Relaxed point defects in Ge5TeS9 (P-4)

Each is one defect in a periodic cell, named by the atoms that it adds and removes. Nearby atoms may have rearranged, and its site needn't be the most stable one. Unless it was free, the lattice is the bulk crystal's, which may come from another functional.

One Ge vacancy (Ge39S72Te8), relaxed in r2SCAN:
119
Lattice="0 12.9566 -9.115 12.9566 12.9566 -18.23 0 -25.9133 0" pbc="T T T"
S 12.175 21.547 -26.12
Ge 11.415 10.221 -24.989
Ge 11.735 23.32 -24.794
S 10.809 5.833 -24.007
S 12.565 15.15 -23.97
S 10.986 18.66 -23.916
S 12.266 2.309 -23.671
Ge 11.684 16.839 -22.823
Ge 11.48 4.141 -22.729
S 10.648 12.266 -21.904
S 9.831 16.069 -21.846
S 12.586 -4.829 -21.665
S 9.641 3.396 -21.704
S 10.763 -0.392 -21.605
S 12.495 8.493 -21.524
Ge 10.363 14.179 -20.781
Ge 10.221 1.541 -20.586
Ge 12.953 -6.621 -20.415
Te 12.709 14.322 -19.724
Te 12.409 2.178 -19.45
S 8.59 13.738 -19.455
S 11.021 -7.043 -19.381
S 9.612 -3.43 -19.409
S 8.391 0.972 -19.416
S 9.632 9.56 -19.347
S 11.146 6.073 -19.237
Ge 10.262 -5.249 -18.278
Ge 7.849 15.526 -18.345
Ge 7.708 2.694 -18.182
Ge 10.388 7.849 -18.115
S 8.431 -5.973 -17.236
S 6.884 -1.81 -17.223
S 6.073 14.767 -17.223
S 9.56 -9.632 -17.113
S 5.913 1.936 -17.079
S 9.527 3.345 -17.051
S 7.043 11.021 -17.079
S 11.985 -4.566 -17.044
Te 10.779 -0.548 -17.01
S 8.606 7.097 -16.997
Te 11.591 -13.204 -16.736
Ge 8.985 -7.758 -16.016
Ge 6.336 0.004 -16.045
Ge 6.621 12.953 -16.045
Ge 9.102 5.215 -15.901
S 8.493 -12.495 -14.936
S 7.144 -8.261 -14.852
S 5.813 -4.696 -14.852
S 4.464 -0.462 -14.936
S 9.561 -3.316 -14.756
S 8.128 0.371 -14.795
S 7.231 4.706 -14.795
S 5.726 8.251 -14.795
S 4.829 12.586 -14.795
S 9.844 9.831 -14.614
Ge 6.478 -6.478 -13.672
Ge 8.816 -1.476 -13.731
Ge 6.478 6.478 -13.672
Ge 4.141 14.433 -13.731
Ge 9.074 -14.229 -13.637
Ge 3.882 1.272 -13.637
S 3.126 9.844 -12.731
S 3.316 -3.396 -12.589
S 7.253 -14.927 -12.544
S 5.833 -10.809 -12.453
S 4.696 -7.144 -12.493
S 8.261 -5.813 -12.493
S 7.124 -2.147 -12.453
S 5.703 1.971 -12.544
S 4.706 5.726 -12.55
S 8.251 7.231 -12.55
Ge 2.593 11.735 -11.666
Ge 2.735 -1.541 -11.471
Ge 7.742 -16.811 -11.444
Ge 5.215 3.854 -11.444
Ge 5.199 -8.985 -11.329
Ge 7.758 -3.972 -11.329
S 4.366 -13.738 -10.34
S 4.566 -0.972 -10.301
S 3.345 3.43 -10.294
S 7.097 4.35 -10.348
S 1.936 7.043 -10.266
S 5.859 8.606 -10.348
S 3.324 -9.56 -10.232
S 6.983 -8.431 -10.109
S 1.81 -6.073 -10.122
S 5.973 -4.525 -10.109
Ge 5.108 -15.526 -9.23
Ge 2.694 5.249 -9.163
Ge 5.249 -2.694 -9.067
Ge 2.569 -7.849 -9
S 4.525 5.973 -8.121
S 3.396 -16.281 -7.998
S 0.781 -8.59 -7.89
S 4.35 -7.097 -7.882
S 3.43 -3.345 -7.936
Te 2.178 0.548 -7.895
S 0.972 4.566 -7.929
Te 1.366 -12.709 -7.621
Ge 3.972 -18.156 -6.901
Ge 3.854 -5.215 -6.786
Ge 1.541 2.735 -6.759
Ge 1.222 -10.363 -6.564
S 2.147 -18.789 -5.777
S 1.971 -5.703 -5.686
S 0.392 -2.193 -5.74
S 3.396 3.316 -5.641
S 3.113 -9.831 -5.499
S 0.691 -15.265 -5.441
Ge 1.272 -3.882 -4.593
Ge 1.476 -17.098 -4.499
S 2.309 0.691 -3.674
S 2.193 -12.565 -3.375
S 0.371 -8.128 -3.435
S 0.462 -21.45 -3.294
Ge 0.004 -6.336 -2.185
Te 0.247 -1.366 -1.494
Te 0.548 -15.135 -1.22
Ge 0 -12.957 0
